Relaxed structures from a DFT study of Re on Si's site in Si (Fd-3m)

They can include metastable forms and reference structures, such as a clean host or a free molecule. Learned potentials proposed many of the starting structures, and made any amorphous part.

A periodic cell (ReSi255, charge +1, net moment 2 μB), relaxed in DD-r2SCAN (8.5% exact exchange):
256
Lattice="-10.8755 10.8755 10.8755 10.8755 -10.8755 10.8755 10.8755 10.8755 -10.8755" pbc="T T T"
Si 9.516 9.516 -9.515
Si 10.875 8.156 -8.157
Si 8.156 10.876 -8.156
Si 9.516 6.797 -6.796
Si 6.797 9.517 -6.797
Si 6.798 14.951 -6.797
Si 8.154 8.156 -5.439
Si 5.438 10.875 -5.437
Si 5.441 16.307 -5.433
Si 4.083 4.084 -4.073
Si 9.516 4.079 -4.077
Si 14.954 4.078 -4.078
Si 6.797 6.798 -4.077
Si 12.234 6.796 -4.081
Si 4.077 9.517 -4.078
Si 9.514 9.516 -4.081
Si 6.797 12.236 -4.078
Si 4.078 14.951 -4.077
Si 5.436 2.718 -2.716
Si 16.311 2.719 -2.717
Si 8.155 5.437 -2.72
Si 13.589 5.436 -2.721
Si 5.435 8.156 -2.72
Si 10.871 8.153 -2.725
Si 2.718 10.876 -2.719
Si 8.154 10.871 -2.721
Si 5.438 13.593 -2.717
Si 2.723 16.311 -2.717
Si 4.079 1.36 -1.355
Si 9.516 1.36 -1.359
Si 14.953 1.358 -1.359
Si 1.359 4.08 -1.356
Si 6.797 4.079 -1.359
Si 12.234 4.075 -1.361
Si 4.079 6.797 -1.359
Si 9.515 6.797 -1.36
Si 1.36 9.516 -1.359
Si 6.793 9.516 -1.361
Si 12.233 9.515 -1.373
Si 4.077 12.235 -1.359
Si 1.358 14.954 -1.359
Si -0.001 0.001 0.002
Si 5.438 -0.001 0.002
Si 10.875 -0.001 0
Si 16.313 0.001 0
Si 2.718 2.72 0.002
Si 8.154 2.717 0
Si 13.593 2.717 -0.001
Si -0.001 5.439 0.002
Si 5.435 5.436 0
Si 10.871 5.431 -0.004
Si 16.312 5.435 0.001
Si 13.573 8.144 -0.013
Si 2.718 8.156 0
Si 8.15 8.153 -0.004
Si 0.002 10.876 0
Si 5.435 10.875 -0.001
Si 10.862 10.854 -0.013
Si 2.719 13.595 0
Si 8.153 13.593 0.001
Si 0.001 16.315 0
Si 4.078 -1.36 1.36
Si 9.516 -1.358 1.36
Si 14.954 -1.359 1.359
Si 1.359 1.36 1.36
Si 6.797 1.359 1.361
Si 12.234 1.359 1.359
Si 17.672 1.358 1.36
Si -1.36 4.078 1.359
Si 4.077 4.078 1.361
Si 9.514 4.075 1.36
Si 14.954 4.074 1.359
Si 1.36 6.797 1.36
Si 6.793 6.796 1.36
Si 12.233 6.784 1.359
Si -1.355 9.515 1.359
Si 4.077 9.516 1.359
Si 9.502 9.515 1.359
Si 1.36 12.235 1.359
Si 6.792 12.236 1.359
Si -1.357 14.955 1.36
Si 4.077 14.954 1.36
Si 1.359 17.673 1.361
Si 5.438 -2.719 2.72
Si 10.874 -2.717 2.72
Si 16.313 -2.717 2.718
Si 2.718 0 2.719
Si 8.156 0 2.719
Si 13.594 0 2.719
Si -0.001 2.719 2.72
Si 5.438 2.719 2.718
Si 10.874 2.717 2.718
Si 16.313 2.717 2.72
Si -2.717 5.436 2.724
Si 2.718 5.438 2.719
Si 8.154 5.436 2.714
Si 13.594 5.43 2.719
Si 10.862 8.144 2.698
Si 0.002 8.156 2.72
Si 5.435 8.156 2.718
Si -2.711 10.876 2.719
Si 2.718 10.876 2.719
Si 8.148 10.876 2.719
Si 0.002 13.595 2.718
Si 5.435 13.595 2.72
Si 2.718 16.313 2.719
Si 4.077 -4.078 4.078
Si 9.514 -4.075 4.079
Si 14.954 -4.074 4.079
Si 1.359 -1.36 4.078
Si 6.797 -1.359 4.078
Si 12.234 -1.359 4.079
Si -1.36 1.359 4.078
Si 4.078 1.36 4.078
Si 9.516 1.358 4.078
Si 14.954 1.359 4.079
Si 1.359 4.078 4.078
Si 6.797 4.078 4.079
Si 12.234 4.074 4.079
Si -1.357 6.796 4.079
Si 4.077 6.797 4.078
Si 9.51 6.792 4.084
Si 14.954 6.784 4.079
Si -4.065 9.515 4.079
Si 1.36 9.516 4.079
Si 6.792 9.515 4.079
Si 12.206 9.488 4.107
Si -1.355 12.236 4.079
Si 4.077 12.235 4.079
Si 9.502 12.236 4.08
Si -4.073 14.959 4.084
Si 1.36 14.954 4.078
Si 6.793 14.955 4.079
Si 5.435 -5.436 5.438
Si 10.871 -5.431 5.442
Si 16.312 -5.435 5.437
Si 2.718 -2.72 5.436
Si 8.154 -2.717 5.439
Si 13.593 -2.717 5.439
Si -0.001 -0.001 5.436
Si 5.438 0.001 5.436
Si 10.875 0.001 5.438
Si -2.718 2.717 5.438
Si 2.719 2.72 5.436
Si 8.158 2.719 5.436
Si 13.595 2.717 5.439
Si 0.001 5.436 5.438
Si 5.438 5.439 5.436
Si 10.876 5.435 5.437
Si -2.713 8.153 5.442
Si 2.719 8.156 5.438
Si 8.153 8.158 5.437
Si 0.002 10.875 5.439
Si 5.435 10.876 5.439
Si -2.717 13.593 5.437
Si 2.718 13.595 5.438
Si 8.15 13.599 5.442
Si -0.001 16.312 5.436
Si -5.425 10.854 5.451
Si 9.515 -6.797 6.798
Si 6.797 -4.079 6.797
Si 12.234 -4.075 6.799
Si 4.078 -1.36 6.793
Si 9.516 -1.36 6.797
Si 1.358 1.36 6.793
Si 6.798 1.36 6.794
Si 12.235 1.358 6.797
Si -1.361 4.079 6.797
Si 4.078 4.08 6.794
Si 9.515 4.078 6.798
Si -4.078 6.797 6.798
Si 1.358 6.797 6.797
Si 6.796 6.797 6.798
Si 12.229 6.792 6.803
Si -6.797 9.515 6.811
Si -1.357 9.516 6.799
Si 4.077 9.516 6.797
Si 9.51 9.51 6.803
Si -4.073 12.241 6.803
Si 1.36 12.235 6.797
Si 6.793 12.235 6.799
Si 2.718 0 8.149
Si 10.871 -8.153 8.163
Si 8.155 -5.437 8.158
Si 13.589 -5.436 8.159
Si 5.436 -2.718 8.154
Si 10.874 -2.717 8.159
Si 8.158 0.005 8.155
Si 0.001 2.718 8.154
Si 5.441 2.723 8.15
Si 10.877 2.719 8.155
Si -2.719 5.437 8.158
Si 2.723 5.44 8.155
Si 8.157 5.439 8.156
Si -5.434 8.153 8.163
Si 0.001 8.156 8.159
Si 5.438 8.159 8.155
Si 10.876 8.158 8.16
Si -8.157 10.876 8.165
Si -2.717 10.871 8.159
Si 2.718 10.876 8.157
Si 8.154 10.88 8.159
Si -0.001 13.593 8.155
Si 9.514 -9.516 9.52
Si 6.797 -6.798 9.516
Si 4.083 -4.084 9.511
Si 9.516 -4.079 9.516
Si 6.802 -1.365 9.511
Si -1.365 1.365 9.511
Si 4.079 1.36 9.503
Si 9.519 1.36 9.515
Si -4.08 4.079 9.516
Si 1.353 4.084 9.511
Si 6.797 4.079 9.516
Si -6.798 6.796 9.52
Si -1.361 6.798 9.516
Si 4.078 6.8 9.515
Si 9.515 6.797 9.517
Si -9.517 9.515 9.521
Si -4.078 9.516 9.52
Si 1.359 9.517 9.516
Si 6.797 9.515 9.516
Si 8.154 -8.156 10.878
Si 8.159 -2.718 10.877
Si 5.45 0.021 10.863
Si 2.74 2.732 10.863
Si 8.162 2.723 10.872
Si -5.438 5.436 10.878
Si 0.001 5.441 10.877
Si 5.441 5.444 10.872
Si -8.156 8.156 10.878
Si -2.718 8.156 10.878
Si 2.719 8.159 10.875
Si 8.158 8.159 10.875
Si 6.802 -4.084 12.23
Si 4.106 -1.388 12.207
Si 1.331 1.388 12.207
Si 6.81 1.36 12.234
Si -1.365 4.084 12.23
Si 4.079 4.092 12.234
Si -4.079 6.797 12.234
Si 1.358 6.802 12.234
Si 6.798 6.801 12.235
Si 5.45 -2.732 13.616
Re 2.718 0 13.595
Si -0.014 2.732 13.616
Si 5.45 2.732 13.573
Si -2.721 5.44 13.599
Si 2.718 5.446 13.595
Si 8.158 5.44 13.59
Si 4.106 1.388 14.982
Si 1.358 4.092 14.955
Si 2.74 -2.732 16.327
Si -0.014 0.021 16.327
Si 2.697 2.732 16.327
Si 1.358 1.36 17.687

A periodic cell (ReSi255, net moment 1 μB), relaxed in DD-r2SCAN (8.5% exact exchange):
256
Lattice="-10.8755 10.8755 10.8755 10.8755 -10.8755 10.8755 10.8755 10.8755 -10.8755" pbc="T T T"
Si 9.516 9.517 -9.516
Si 10.876 8.159 -8.156
Si 8.156 10.876 -8.156
Si 9.518 6.8 -6.796
Si 6.795 9.516 -6.798
Si 10.876 5.438 -5.437
Si 8.154 8.156 -5.438
Si 10.874 10.875 -5.437
Si 9.517 4.079 -4.077
Si 14.952 4.079 -4.077
Si 6.795 6.796 -4.078
Si 12.234 6.798 -4.078
Si 9.512 9.516 -4.079
Si 6.793 12.235 -4.08
Si 4.077 14.954 -4.079
Si 10.876 2.719 -2.718
Si 16.311 2.72 -2.717
Si 8.156 5.438 -2.718
Si 13.592 5.439 -2.717
Si 5.435 8.156 -2.72
Si 10.872 8.157 -2.72
Si 2.718 10.876 -2.719
Si 8.15 10.874 -2.722
Si 5.435 13.595 -2.719
Si 2.719 16.314 -2.72
Si 4.078 1.359 -1.36
Si 9.518 1.36 -1.356
Si 14.952 1.36 -1.358
Si 20.388 1.36 -1.358
Si 1.358 4.077 -1.359
Si 6.795 4.078 -1.361
Si 12.234 4.078 -1.358
Si 4.077 6.796 -1.36
Si 9.515 6.798 -1.358
Si 1.359 9.516 -1.36
Si 6.794 9.515 -1.36
Si 12.227 9.52 -1.362
Si 4.077 12.235 -1.36
Si 9.505 12.235 -1.363
Si 1.359 14.955 -1.36
Si -0.002 0.001 0
Si 5.437 -0.001 0
Si 10.876 0 0.002
Si 16.31 0 0.002
Si 2.718 2.718 0
Si 8.154 2.718 0
Si 13.594 2.72 0.001
Si 0 5.437 0
Si 5.435 5.436 -0.001
Si 10.872 5.436 0.001
Si 2.717 8.156 0
Si 8.153 8.156 0
Si 13.572 8.152 -0.004
Si 0 10.876 0
Si 5.435 10.875 0
Si 10.863 10.872 -0.005
Si 2.718 13.595 0
Si 8.151 13.595 0
Si 0 16.315 -0.001
Si 4.076 -1.359 1.359
Si 9.516 -1.36 1.361
Si 14.952 -1.36 1.361
Si 1.359 1.359 1.359
Si 6.795 1.359 1.36
Si 12.235 1.36 1.361
Si 17.671 1.36 1.361
Si -1.357 4.076 1.36
Si 4.077 4.077 1.36
Si 9.512 4.077 1.359
Si 14.953 4.079 1.361
Si 1.359 6.797 1.36
Si 6.794 6.796 1.359
Si 12.227 6.794 1.364
Si -1.358 9.516 1.36
Si 4.077 9.516 1.359
Si 9.51 9.516 1.36
Si 1.359 12.236 1.359
Si 6.794 12.235 1.36
Si -1.358 14.955 1.359
Si 4.077 14.954 1.36
Si 1.359 17.674 1.36
Si 5.435 -2.717 2.72
Si 10.874 -2.719 2.72
Si 16.313 -2.719 2.719
Si 2.718 0 2.719
Si 8.155 0 2.719
Si 13.593 0 2.719
Si 0.001 2.717 2.72
Si 5.435 2.717 2.719
Si 10.874 2.719 2.719
Si 16.313 2.719 2.72
Si -2.714 5.433 2.721
Si 2.718 5.437 2.719
Si 8.149 5.433 2.718
Si 13.593 5.438 2.719
Si 0 8.156 2.72
Si 5.435 8.156 2.719
Si 10.863 8.151 2.717
Si -2.717 10.876 2.719
Si 2.718 10.876 2.719
Si 8.153 10.876 2.719
Si 0 13.595 2.719
Si 5.435 13.595 2.72
Si -2.714 16.318 2.718
Si 2.718 16.314 2.719
Si 4.077 -4.077 4.079
Si 9.512 -4.077 4.079
Si 14.953 -4.079 4.078
Si 1.359 -1.359 4.08
Si 6.795 -1.359 4.079
Si 12.235 -1.36 4.078
Si -1.36 1.359 4.079
Si 4.076 1.359 4.08
Si 9.516 1.36 4.078
Si 14.952 1.36 4.078
Si -4.077 4.077 4.079
Si 1.359 4.077 4.079
Si 6.793 4.076 4.079
Si 12.233 4.079 4.078
Si -1.358 6.796 4.08
Si 4.077 6.797 4.079
Si 9.504 6.792 4.079
Si -4.074 9.516 4.079
Si 1.359 9.516 4.079
Si 6.794 9.516 4.079
Si 12.232 9.505 4.09
Si -1.358 12.235 4.079
Si 4.077 12.236 4.079
Si 9.51 12.236 4.079
Si -4.069 14.959 4.079
Si 1.359 14.954 4.079
Si 5.435 -5.436 5.439
Si 10.872 -5.436 5.438
Si 2.718 -2.718 5.439
Si 8.154 -2.718 5.439
Si 13.594 -2.72 5.437
Si 5.437 0.001 5.439
Si 10.876 0 5.436
Si 16.31 0 5.436
Si -2.718 2.718 5.439
Si 2.717 2.718 5.439
Si 8.157 2.72 5.437
Si 13.593 2.72 5.437
Si -5.437 5.436 5.438
Si 0 5.436 5.439
Si 5.435 5.437 5.438
Si 10.874 5.44 5.436
Si -2.718 8.156 5.438
Si 2.718 8.156 5.439
Si 8.151 8.156 5.439
Si -5.427 10.872 5.444
Si 0 10.875 5.439
Si 5.435 10.876 5.439
Si 10.863 10.879 5.444
Si -2.716 13.595 5.439
Si 2.717 13.595 5.439
Si 8.153 13.595 5.438
Si 9.515 -6.798 6.797
Si 6.795 -4.078 6.8
Si 12.234 -4.078 6.797
Si 4.078 -1.359 6.799
Si 9.518 -1.36 6.795
Si 14.952 -1.36 6.797
Si 1.358 1.359 6.799
Si 6.799 1.36 6.797
Si 12.234 1.36 6.797
Si -1.36 4.078 6.8
Si 4.077 4.077 6.798
Si 9.516 4.08 6.797
Si -4.079 6.798 6.797
Si 1.359 6.796 6.799
Si 6.794 6.796 6.799
Si 12.234 6.798 6.796
Si -6.792 9.52 6.801
Si -1.358 9.515 6.799
Si 4.077 9.516 6.798
Si 9.505 9.516 6.802
Si -4.069 12.235 6.802
Si 1.359 12.235 6.798
Si 6.794 12.236 6.799
Si -6.798 14.953 6.796
Si 10.872 -8.157 8.159
Si 8.156 -5.438 8.157
Si 13.592 -5.439 8.156
Si 5.437 -2.716 8.16
Si 10.876 -2.719 8.156
Si 2.718 0 8.158
Si 8.161 0.002 8.153
Si -0.002 2.716 8.16
Si 5.439 2.718 8.155
Si 10.876 2.72 8.156
Si -2.72 5.438 8.157
Si 2.719 5.437 8.158
Si 8.155 5.438 8.157
Si -5.437 8.157 8.159
Si 0 8.156 8.159
Si 5.435 8.157 8.158
Si 10.874 8.159 8.154
Si -8.158 10.876 8.156
Si -2.714 10.874 8.161
Si 2.718 10.876 8.158
Si 8.15 10.877 8.161
Si -5.438 13.592 8.154
Si 6.795 -6.796 9.517
Si 4.077 -4.077 9.518
Si 9.517 -4.079 9.515
Si 6.806 -1.36 9.512
Si 4.084 1.355 9.513
Si 9.517 1.361 9.516
Si -4.082 4.079 9.515
Si 1.358 4.077 9.518
Si 6.796 4.078 9.517
Si -6.798 6.798 9.516
Si -1.36 6.796 9.517
Si 4.077 6.797 9.518
Si 9.516 6.798 9.515
Si -9.518 9.517 9.516
Si -4.077 9.516 9.518
Si 1.359 9.516 9.518
Si 6.793 9.516 9.519
Si 8.154 -8.156 10.877
Si 5.437 -5.436 10.879
Si 8.16 -2.719 10.876
Si 5.448 0.003 10.871
Si 2.739 2.724 10.871
Si 8.158 2.719 10.876
Si -5.44 5.438 10.876
Si -0.002 5.436 10.879
Si 5.439 5.439 10.876
Si -8.158 8.157 10.875
Si -2.719 8.156 10.877
Si 2.717 8.156 10.877
Si 8.157 8.158 10.875
Si 6.807 -4.083 12.235
Si 4.079 -1.371 12.224
Si 1.356 1.371 12.224
Si 6.801 1.36 12.236
Si -1.371 4.083 12.235
Si 4.084 4.082 12.24
Si -4.083 6.8 12.235
Si 1.358 6.796 12.236
Si 6.799 6.799 12.235
Si 5.448 -2.725 13.597
Re 2.718 0 13.595
Si -0.013 2.725 13.597
Si 5.448 2.725 13.593
Si -2.726 5.442 13.597
Si 2.718 5.437 13.595
Si 4.084 -4.082 14.95
Si 1.352 4.082 14.95
Si 4.079 1.371 14.966
Si -4.082 4.08 14.956
Si 2.739 -2.724 16.319
Si 2.696 2.724 16.319
Si 5.437 5.436 16.311
Si 1.352 1.355 17.677

A periodic cell (ReSi255, charge -1), relaxed in DD-r2SCAN (8.5% exact exchange):
256
Lattice="-10.8755 10.8755 10.8755 10.8755 -10.8755 10.8755 10.8755 10.8755 -10.8755" pbc="T T T"
Si 9.516 9.517 -9.517
Si 10.877 8.159 -8.156
Si 8.155 10.875 -8.156
Si 9.518 6.8 -6.797
Si 10.875 5.438 -5.437
Si 8.155 8.157 -5.437
Si 4.072 4.082 -4.074
Si 9.513 4.077 -4.079
Si 6.795 6.795 -4.079
Si 12.232 6.796 -4.077
Si 9.514 9.515 -4.077
Si 6.793 12.234 -4.081
Si 4.079 14.955 -4.077
Si 10.874 2.719 -2.718
Si 16.312 2.719 -2.718
Si 2.718 5.442 -2.714
Si 8.157 5.439 -2.717
Si 13.594 5.433 -2.723
Si 5.437 8.157 -2.718
Si 10.877 8.159 -2.716
Si 2.718 10.875 -2.718
Si 8.151 10.876 -2.723
Si 5.436 13.594 -2.718
Si 2.717 16.309 -2.714
Si 9.518 1.359 -1.356
Si 14.952 1.36 -1.358
Si 6.795 4.077 -1.361
Si 12.232 4.079 -1.36
Si 4.076 6.8 -1.356
Si 9.516 6.799 -1.357
Si 14.948 6.793 -1.363
Si 1.357 9.517 -1.358
Si 6.797 9.515 -1.36
Si 12.233 9.515 -1.354
Si 4.078 12.234 -1.358
Si 9.511 12.23 -1.363
Si 1.359 14.951 -1.356
Si 5.436 0 -0.002
Si 10.877 0 0.003
Si 16.31 0 0.003
Si 2.718 2.718 -0.002
Si 8.155 2.719 0.001
Si 13.593 2.721 0.001
Si -0.001 5.438 0
Si 5.437 5.438 0.001
Si 10.877 5.44 0.003
Si 2.718 8.159 0.003
Si 8.158 8.159 0.003
Si 5.439 10.876 0.001
Si 2.718 13.592 0.003
Si -0.001 16.313 0.001
Si 4.076 -1.359 1.358
Si 9.516 -1.361 1.361
Si 14.952 -1.361 1.361
Si 1.359 1.358 1.358
Si 6.795 1.358 1.359
Si 12.235 1.361 1.361
Si 17.671 1.36 1.361
Si -1.358 4.075 1.361
Si 4.076 4.077 1.359
Si 9.514 4.079 1.359
Si 14.952 4.082 1.361
Si 1.357 6.798 1.361
Si 6.797 6.796 1.359
Si 12.233 6.802 1.359
Si 4.079 9.517 1.361
Si 9.52 9.515 1.359
Si 1.357 12.234 1.361
Si 6.8 12.234 1.361
Si 4.078 14.953 1.361
Si 1.359 17.673 1.359
Si 5.434 -2.717 2.719
Si 10.875 -2.721 2.719
Si 16.312 -2.721 2.72
Si 2.718 0 2.719
Si 8.156 0 2.719
Si 13.593 0 2.719
Si 0.001 2.716 2.719
Si 5.434 2.716 2.719
Si 10.875 2.721 2.72
Si 16.312 2.721 2.719
Si -2.716 5.434 2.719
Si 2.718 5.438 2.719
Si 8.151 5.433 2.72
Si 13.593 5.444 2.719
Si -0.004 8.157 2.719
Si 5.439 8.157 2.72
Si 10.872 8.155 2.722
Si 2.718 10.875 2.719
Si 8.162 10.875 2.719
Si -0.003 13.594 2.72
Si 5.439 13.594 2.719
Si -2.716 16.317 2.72
Si 2.718 16.313 2.719
Si 4.076 -4.078 4.08
Si 9.514 -4.079 4.08
Si 1.359 -1.359 4.08
Si 6.795 -1.359 4.08
Si 12.235 -1.361 4.078
Si 17.671 -1.361 4.078
Si -1.36 1.358 4.08
Si 4.076 1.358 4.08
Si 9.516 1.36 4.078
Si 14.952 1.361 4.078
Si -4.079 4.079 4.08
Si 1.359 4.077 4.08
Si 6.793 4.075 4.078
Si 12.235 4.082 4.078
Si -1.361 6.796 4.08
Si 4.078 6.798 4.078
Si 9.511 6.793 4.074
Si 1.357 9.517 4.078
Si 6.8 9.517 4.078
Si -1.365 12.234 4.078
Si 4.079 12.234 4.078
Si -4.076 14.958 4.074
Si 1.357 14.953 4.078
Si 5.437 -5.438 5.438
Si 2.718 -2.719 5.441
Si 8.155 -2.719 5.438
Si 13.593 -2.721 5.438
Si -0.001 0 5.441
Si 5.436 0 5.441
Si 10.877 0 5.436
Si 16.31 0 5.436
Si -2.72 2.719 5.438
Si 2.717 2.718 5.441
Si 8.155 2.719 5.438
Si 13.593 2.721 5.438
Si -0.001 5.438 5.438
Si 5.436 5.438 5.438
Si 10.874 5.441 5.438
Si -2.722 8.159 5.435
Si 2.718 8.159 5.436
Si 8.159 8.157 5.438
Si 13.591 8.155 5.44
Si -5.437 10.878 5.44
Si -0.004 10.876 5.438
Si 5.439 10.875 5.438
Si 10.872 10.873 5.44
Si -2.723 13.594 5.438
Si 2.718 13.592 5.436
Si -5.439 16.31 5.438
Si 6.795 -4.077 6.799
Si 12.232 -4.079 6.798
Si 4.076 -1.358 6.802
Si 9.518 -1.359 6.795
Si 14.952 -1.361 6.797
Si 1.359 1.358 6.802
Si 6.797 1.361 6.799
Si 12.235 1.36 6.797
Si -1.36 4.077 6.799
Si 4.079 4.079 6.799
Si 9.516 4.08 6.797
Si -4.081 6.799 6.796
Si 1.359 6.8 6.795
Si 6.798 6.798 6.797
Si 12.239 6.793 6.802
Si -1.361 9.515 6.798
Si 4.078 9.517 6.797
Si 9.511 9.521 6.802
Si -4.075 12.23 6.802
Si 1.357 12.234 6.797
Si 6.797 12.236 6.798
Si 4.076 14.951 6.795
Si 8.157 -5.439 8.156
Si 5.437 -2.719 8.16
Si 10.874 -2.719 8.157
Si 2.718 0 8.164
Si 8.16 -0.001 8.153
Si -0.001 2.719 8.16
Si 5.434 2.716 8.16
Si 10.874 2.719 8.157
Si -2.721 5.439 8.156
Si 2.717 5.442 8.153
Si 8.154 5.437 8.158
Si -5.442 8.159 8.155
Si -0.001 8.157 8.157
Si 5.436 8.156 8.157
Si 10.874 8.157 8.154
Si -2.716 10.876 8.161
Si 2.718 10.876 8.157
Si 8.151 10.875 8.161
Si -5.439 13.594 8.154
Si 9.514 -9.515 9.516
Si 6.795 -6.796 9.518
Si 12.232 -6.797 9.516
Si 9.513 -4.077 9.518
Si 6.8 -1.355 9.513
Si 4.078 1.36 9.521
Si 9.514 1.361 9.516
Si -4.078 4.077 9.517
Si 1.363 4.082 9.513
Si 6.795 4.077 9.518
Si -6.797 6.796 9.516
Si -1.36 6.795 9.518
Si 4.079 6.796 9.516
Si 9.516 6.798 9.515
Si -4.079 9.515 9.516
Si 1.359 9.515 9.517
Si 6.793 9.517 9.52
Si -6.799 12.234 9.512
Si 10.875 -10.876 10.874
Si 8.155 -8.157 10.876
Si 5.437 -5.435 10.876
Si 2.72 -2.721 10.874
Si 8.152 -2.719 10.876
Si -0.003 0.002 10.874
Si 5.438 -0.002 10.874
Si 10.872 0 10.876
Si -2.717 2.719 10.876
Si 2.716 2.721 10.874
Si 8.153 2.716 10.879
Si -5.439 5.438 10.876
Si -0.001 5.435 10.876
Si 5.434 5.435 10.879
Si -8.158 8.157 10.874
Si -2.72 8.157 10.876
Si 2.717 8.154 10.876
Si 8.156 8.156 10.876
Si 6.8 -4.082 12.24
Si 9.511 -1.358 12.236
Si 4.067 -1.349 12.246
Si 1.369 1.349 12.246
Si 6.791 1.36 12.235
Si -1.365 4.082 12.24
Si 4.078 4.073 12.235
Si 9.514 4.079 12.234
Si -4.082 6.8 12.236
Si 1.359 6.793 12.237
Si 6.797 6.796 12.234
Si 5.439 -2.721 13.593
Re 2.718 0 13.595
Si 8.149 0 13.595
Si -0.003 2.721 13.593
Si 5.439 2.721 13.597
Si -2.724 5.442 13.594
Si 2.718 5.431 13.595
Si 1.368 -1.349 14.944
Si 4.067 1.349 14.944
Si 4.078 -4.074 14.955
Si 6.791 -1.36 14.955
Si -1.356 1.36 14.955
Si -4.079 4.079 14.956
Si 1.358 4.074 14.955
Si 4.076 6.793 14.953
Si 5.434 -5.435 16.311
Si -2.718 2.716 16.311
Si 2.72 2.721 16.316
Si 0.002 5.435 16.311
Si 4.078 -1.36 17.668
Si 1.358 1.36 17.669
Si -1.359 4.077 17.672
Si 2.718 0 19.026
Si 0.002 2.716 19.03
Si 1.359 -1.359 20.388
